Relaxed structures from a DFT study of these cases:
- Si in place of one Ru atom in the top plane of the Al/Ru-terminated RuAl(110) surface
- Si in place of one Ru atom 2.1 Å below the Al/Ru-terminated RuAl(110) surface
- Si in place of one Ru atom 4.2 Å below the Al/Ru-terminated RuAl(110) surface

They can include metastable forms, forms that only their symmetry keeps from distorting, and reference structures, such as a clean host or a free molecule. Many lattices were held, and may come from another functional. Learned potentials proposed many of the starting structures, and made any amorphous part.

A slab (36 Al, 35 Ru and 1 Si atoms), relaxed in rev-vdW-DF2 with the first 24 atoms held:
72
Lattice="8.9748 0 0 -2.9916 8.4615 0 0 0 24.1" pbc="T T F"
Ru 4.487 0 5.5
Al 1.994 0.705 5.5
Ru -0.499 1.41 5.5
Al 5.983 2.115 5.5
Ru 3.49 2.821 5.5
Al 0.997 3.526 5.5
Ru -1.496 4.231 5.5
Al 4.986 4.936 5.5
Ru 2.493 5.641 5.5
Al 0 6.346 5.5
Ru -2.493 7.051 5.5
Al 3.989 7.756 5.5
Al 0 0 7.615
Ru 6.482 0.705 7.615
Al 3.989 1.41 7.615
Ru 1.496 2.115 7.615
Al -0.997 2.821 7.615
Ru 5.485 3.526 7.615
Al 2.992 4.231 7.615
Ru 0.499 4.936 7.615
Al -1.994 5.641 7.615
Ru 4.487 6.346 7.615
Al 1.994 7.051 7.615
Ru -0.499 7.756 7.615
Al 1.994 0.705 9.686
Ru 8.474 1.412 9.727
Al 5.983 2.117 9.713
Ru 3.492 2.822 9.725
Al 0.998 3.527 9.714
Ru 7.478 4.229 9.724
Al 4.986 4.936 9.707
Ru 2.494 5.643 9.724
Al -0.001 6.345 9.714
Ru 6.48 7.05 9.725
Al 3.989 7.754 9.713
Ru 1.497 8.46 9.727
Ru 6.482 0.705 11.821
Ru 1.502 2.078 11.81
Al -0.999 2.825 11.849
Ru 5.488 3.542 11.826
Ru 0.499 4.936 11.827
Ru 4.484 6.331 11.826
Al 1.997 7.047 11.849
Ru -0.505 7.794 11.81
Al 4.004 1.424 11.854
Al 2.987 4.225 11.851
Al -1.989 5.647 11.851
Al 5.969 8.448 11.854
Al 1.023 3.451 13.831
Al -0.025 6.421 13.831
Ru 4.491 -0.001 13.948
Ru 8.473 1.411 13.949
Al 5.987 2.127 13.912
Al 3.986 7.745 13.912
Al 1.995 0.705 14.007
Ru 3.492 2.827 13.959
Ru -1.424 4.26 14.01
Al 4.986 4.936 13.954
Ru 2.422 5.612 14.011
Ru 6.48 7.046 13.959
Si 0.5 4.936 15.932
Ru 6.482 0.705 16.022
Ru 5.491 3.45 16.042
Ru 4.483 6.422 16.042
Al 0.069 0.05 16.073
Al 3.92 1.361 16.072
Ru 1.448 2.312 16.073
Al 7.919 2.753 16.063
Al 3.13 4.264 16.087
Al 6.844 5.608 16.087
Al 2.054 7.119 16.062
Ru -0.451 7.56 16.073

A slab (36 Al, 35 Ru and 1 Si atoms), relaxed in rev-vdW-DF2 with the first 24 atoms held:
72
Lattice="8.9748 0 0 -2.9916 8.4615 0 0 0 24.1" pbc="T T F"
Ru 4.487 0 5.5
Al 1.994 0.705 5.5
Ru -0.499 1.41 5.5
Al 5.983 2.115 5.5
Ru 3.49 2.821 5.5
Al 0.997 3.526 5.5
Ru -1.496 4.231 5.5
Al 4.986 4.936 5.5
Ru 2.493 5.641 5.5
Al 0 6.346 5.5
Ru -2.493 7.051 5.5
Al 3.989 7.756 5.5
Al 0 0 7.615
Ru 6.482 0.705 7.615
Al 3.989 1.41 7.615
Ru 1.496 2.115 7.615
Al -0.997 2.821 7.615
Ru 5.485 3.526 7.615
Al 2.992 4.231 7.615
Ru 0.499 4.936 7.615
Al -1.994 5.641 7.615
Ru 4.487 6.346 7.615
Al 1.994 7.051 7.615
Ru -0.499 7.756 7.615
Ru 4.483 0.019 9.719
Al 1.986 0.699 9.713
Ru -0.498 1.41 9.721
Al 5.992 2.122 9.713
Ru 3.496 2.802 9.719
Al 1.001 3.526 9.709
Ru -1.489 4.233 9.722
Al 4.986 4.932 9.708
Ru 2.493 5.641 9.731
Al 0.001 6.351 9.708
Ru 6.476 7.049 9.722
Al 3.986 7.756 9.709
Al 0.007 0.01 11.84
Ru 6.477 0.695 11.827
Ru 1.502 2.127 11.827
Al 7.972 2.811 11.84
Ru 5.474 3.531 11.827
Al 3 4.214 11.794
Ru 0.511 4.94 11.842
Al -1.994 5.641 11.837
Ru 4.476 6.343 11.842
Al 1.987 7.068 11.795
Ru -0.487 7.752 11.828
Al 3.989 1.411 11.898
Al 2.017 0.7 13.914
Al 5.962 2.122 13.914
Al 0.968 3.439 13.919
Al 5.1 4.889 13.921
Al -0.111 6.394 13.921
Al 4.018 7.843 13.918
Ru -0.498 1.41 13.962
Ru 3.45 2.942 13.973
Ru -1.438 4.237 13.951
Ru 6.426 7.046 13.951
Ru 1.536 8.344 13.973
Si 2.495 5.638 14.205
Ru 0.837 5.07 15.864
Ru 4.151 6.213 15.863
Ru 6.5 0.821 16.036
Al 3.989 1.411 16.021
Ru 1.479 2.001 16.038
Al -1.994 5.642 16.045
Al -0.874 2.939 16.078
Ru 5.556 3.488 16.052
Ru -0.568 7.795 16.052
Al 5.862 8.344 16.078
Al 3.066 3.956 16.401
Al 1.922 7.326 16.398

A slab (36 Al, 35 Ru and 1 Si atoms), relaxed in rev-vdW-DF2 with the first 24 atoms held:
72
Lattice="8.9748 0 0 -2.9916 8.4615 0 0 0 24.1" pbc="T T F"
Ru 4.487 0 5.5
Al 1.994 0.705 5.5
Ru -0.499 1.41 5.5
Al 5.983 2.115 5.5
Ru 3.49 2.821 5.5
Al 0.997 3.526 5.5
Ru -1.496 4.231 5.5
Al 4.986 4.936 5.5
Ru 2.493 5.641 5.5
Al 0 6.346 5.5
Ru -2.493 7.051 5.5
Al 3.989 7.756 5.5
Al 0 0 7.615
Ru 6.482 0.705 7.615
Al 3.989 1.41 7.615
Ru 1.496 2.115 7.615
Al -0.997 2.821 7.615
Ru 5.485 3.526 7.615
Al 2.992 4.231 7.615
Ru 0.499 4.936 7.615
Al -1.994 5.641 7.615
Ru 4.487 6.346 7.615
Al 1.994 7.051 7.615
Ru -0.499 7.756 7.615
Al 1.995 0.705 9.713
Al 5.973 2.144 9.667
Ru 3.5 2.821 9.718
Al 1 3.531 9.709
Ru 7.474 4.222 9.723
Al 4.986 4.936 9.738
Ru 2.499 5.65 9.723
Al -0.003 6.341 9.709
Ru 6.472 7.052 9.718
Al 4 7.728 9.666
Ru 4.518 0.011 9.756
Ru 8.447 1.4 9.756
Al 3.876 1.456 11.826
Ru 1.452 2.124 11.826
Al -0.965 2.908 11.832
Al 3.002 4.232 11.838
Ru 0.499 4.936 11.846
Al 6.97 5.641 11.838
Al 1.962 6.963 11.833
Ru -0.455 7.748 11.827
Al -2.877 8.417 11.826
Ru 5.507 3.454 11.853
Ru 4.465 6.421 11.854
Si 6.483 0.703 12.023
Ru 4.612 0.052 13.836
Ru 8.353 1.359 13.836
Al 1.995 0.706 13.926
Ru 3.481 2.823 13.943
Al 0.978 3.492 13.947
Ru -1.489 4.246 13.947
Ru 2.487 5.627 13.948
Al 0.021 6.381 13.947
Ru -2.482 7.05 13.944
Al 4.986 4.937 13.963
Al 5.946 2.238 14.093
Al 4.028 7.634 14.095
Al 3.997 1.416 16.041
Ru 1.483 2.094 16.027
Al -0.99 2.811 16.04
Ru 0.5 4.937 16.031
Al 1.99 7.064 16.04
Ru -0.483 7.779 16.027
Al 5.978 8.457 16.041
Ru 6.484 0.706 16.058
Ru 5.483 3.576 16.122
Al 2.968 4.205 16.069
Al -1.968 5.667 16.069
Ru 4.492 6.297 16.123
